Relaxed structures: Au(111) on N-ended Ta2N(−12−11) (ε-Fe2N structure)

The metal film is strained to fit the substrate, and the learned potential PET-MAD placed it. DFT then relaxed the substrate's upper half and the film's two nearest planes, with the rest of the film rigid.

The strained film alone (60 Au atoms), relaxed in r2SCAN+rVV10:
60
Lattice="7.2167 0 0 2.8489 14.1494 0 0 0 28.3614" pbc="T T F"
Au 4.258 0.624 15.387
Au 6.853 1.57 15.388
Au 2.234 2.513 15.388
Au 4.829 3.455 15.391
Au 7.425 4.399 15.39
Au 2.803 5.342 15.388
Au 5.397 6.285 15.388
Au 7.993 7.229 15.395
Au 3.373 8.172 15.387
Au 5.967 9.115 15.382
Au 8.561 10.059 15.389
Au 3.941 11 15.382
Au 6.537 11.946 15.379
Au 9.133 12.888 15.392
Au 4.512 13.831 15.387
Au 5.862 0.296 17.909
Au 1.242 1.239 17.909
Au 3.837 2.182 17.91
Au 6.434 3.126 17.913
Au 1.813 4.07 17.91
Au 4.408 5.014 17.91
Au 7.003 5.956 17.911
Au 2.382 6.9 17.908
Au 4.977 7.843 17.909
Au 7.572 8.786 17.91
Au 2.951 9.729 17.911
Au 5.545 10.673 17.899
Au 8.141 11.614 17.911
Au 3.519 12.559 17.907
Au 6.115 13.501 17.91
Au 2.913 0.896 20.368
Au 5.508 1.84 20.368
Au 0.887 2.783 20.368
Au 3.482 3.726 20.368
Au 6.078 4.67 20.368
Au 1.457 5.613 20.368
Au 4.052 6.556 20.368
Au 6.648 7.499 20.368
Au 2.027 8.443 20.368
Au 4.622 9.386 20.368
Au 7.218 10.329 20.368
Au 2.596 11.273 20.368
Au 5.192 12.216 20.368
Au 7.787 13.159 20.368
Au 3.166 14.102 20.368
Au 4.453 0.582 22.735
Au 7.049 1.525 22.735
Au 2.427 2.469 22.735
Au 5.023 3.412 22.735
Au 7.618 4.355 22.735
Au 2.997 5.298 22.735
Au 5.593 6.242 22.735
Au 8.188 7.185 22.735
Au 3.567 8.128 22.735
Au 6.162 9.072 22.735
Au 8.758 10.015 22.735
Au 4.137 10.958 22.735
Au 6.732 11.901 22.735
Au 9.328 12.845 22.735
Au 4.707 13.788 22.735

The substrate's slab alone (24 N and 48 Ta atoms), relaxed in r2SCAN+rVV10:
72
Lattice="7.2167 0 0 2.8489 14.1494 0 0 0 28.3614" pbc="T T F"
N 7.007 1.796 5.5
N 3.145 6.513 5.501
N 8.431 8.871 5.5
N 4.569 13.588 5.501
Ta 7.266 3.865 5.649
Ta 5.224 6.359 5.649
Ta 8.691 10.94 5.649
Ta 6.649 13.434 5.649
Ta 1.958 1.602 5.676
Ta 3.382 8.676 5.676
Ta 4.875 1.981 5.88
Ta 2.906 4.387 5.88
Ta 6.299 9.056 5.88
Ta 4.33 11.462 5.88
Ta 8.278 6.776 5.95
Ta 9.702 13.851 5.95
N 6.759 5.533 6.813
N 8.183 12.608 6.813
Ta 7.16 1.908 7.843
Ta 5.253 4.3 7.81
Ta 3.284 6.641 7.844
Ta 8.584 8.983 7.843
Ta 6.677 11.374 7.81
Ta 4.708 13.716 7.844
N 5.013 2.166 7.97
N 3.113 4.486 7.971
N 6.437 9.24 7.97
N 4.537 11.561 7.971
Ta 4.836 0.018 8.198
Ta 2.894 2.368 8.208
Ta 0.973 4.736 8.197
Ta 6.26 7.093 8.198
Ta 4.318 9.442 8.208
Ta 2.398 11.811 8.197
N 1.424 1.166 9.18
N 2.849 8.241 9.18
Ta 5.22 2.312 10.129
Ta 3.297 4.66 10.129
Ta 6.644 9.386 10.129
Ta 4.721 11.734 10.129
Ta 8.61 7.049 10.199
Ta 10.035 14.123 10.199
N 5.065 0.176 10.375
N 1.173 4.93 10.375
N 6.489 7.251 10.375
N 2.597 12.005 10.375
Ta 2.927 0.447 10.511
Ta 1.016 2.781 10.511
Ta 6.256 5.122 10.54
Ta 4.351 7.522 10.511
Ta 2.441 9.855 10.511
Ta 7.681 12.197 10.54
N 4.735 3.876 11.488
N 6.159 10.951 11.488
Ta 3.233 2.647 12.396
Ta 4.658 9.722 12.396
Ta 5.227 0.345 12.538
Ta 1.371 5.056 12.538
Ta 6.652 7.42 12.538
Ta 2.795 12.131 12.537
Ta 6.292 3.037 12.612
Ta 4.219 5.569 12.612
Ta 7.717 10.111 12.612
Ta 5.644 12.643 12.612
N 3.087 0.566 12.834
Ta 0.91 0.745 12.796
N 1.164 2.914 12.834
N 4.511 7.641 12.834
Ta 2.334 7.819 12.796
N 2.589 9.989 12.834
N 8.124 6.651 13.644
N 9.549 13.726 13.644

The strained film alone (60 Au atoms), relaxed in r2SCAN+rVV10:
60
Lattice="7.2167 0 0 2.8489 14.1494 0 0 0 28.3614" pbc="T T F"
Au 3.215 0.665 15.348
Au 5.81 1.609 15.348
Au 1.189 2.552 15.348
Au 3.784 3.495 15.348
Au 6.38 4.439 15.348
Au 1.759 5.382 15.348
Au 4.354 6.325 15.348
Au 6.95 7.269 15.348
Au 2.329 8.212 15.348
Au 4.924 9.155 15.348
Au 7.52 10.098 15.348
Au 2.898 11.042 15.348
Au 5.494 11.985 15.348
Au 8.089 12.928 15.348
Au 3.468 13.871 15.348
Au 4.761 0.347 17.875
Au 7.357 1.291 17.875
Au 2.736 2.234 17.875
Au 5.331 3.177 17.875
Au 7.927 4.12 17.875
Au 3.305 5.064 17.875
Au 5.901 6.007 17.875
Au 8.496 6.95 17.875
Au 3.875 7.894 17.875
Au 6.471 8.837 17.875
Au 9.066 9.78 17.875
Au 4.445 10.724 17.875
Au 7.04 11.667 17.875
Au 9.636 12.61 17.875
Au 5.015 13.553 17.875
Au 6.334 0.025 20.332
Au 1.712 0.968 20.332
Au 4.308 1.911 20.332
Au 6.903 2.855 20.332
Au 2.282 3.798 20.332
Au 4.878 4.741 20.332
Au 7.473 5.684 20.332
Au 2.852 6.628 20.332
Au 5.448 7.571 20.332
Au 8.043 8.514 20.332
Au 3.422 9.458 20.332
Au 6.017 10.401 20.332
Au 8.613 11.344 20.332
Au 3.992 12.287 20.332
Au 6.587 13.231 20.332
Au 3.253 0.654 22.7
Au 5.848 1.597 22.7
Au 1.227 2.54 22.7
Au 3.823 3.483 22.7
Au 6.418 4.427 22.7
Au 1.797 5.37 22.7
Au 4.392 6.313 22.7
Au 6.988 7.257 22.7
Au 2.367 8.2 22.7
Au 4.962 9.143 22.7
Au 7.558 10.086 22.7
Au 2.936 11.03 22.7
Au 5.532 11.973 22.7
Au 8.127 12.916 22.7
Au 3.506 13.86 22.7
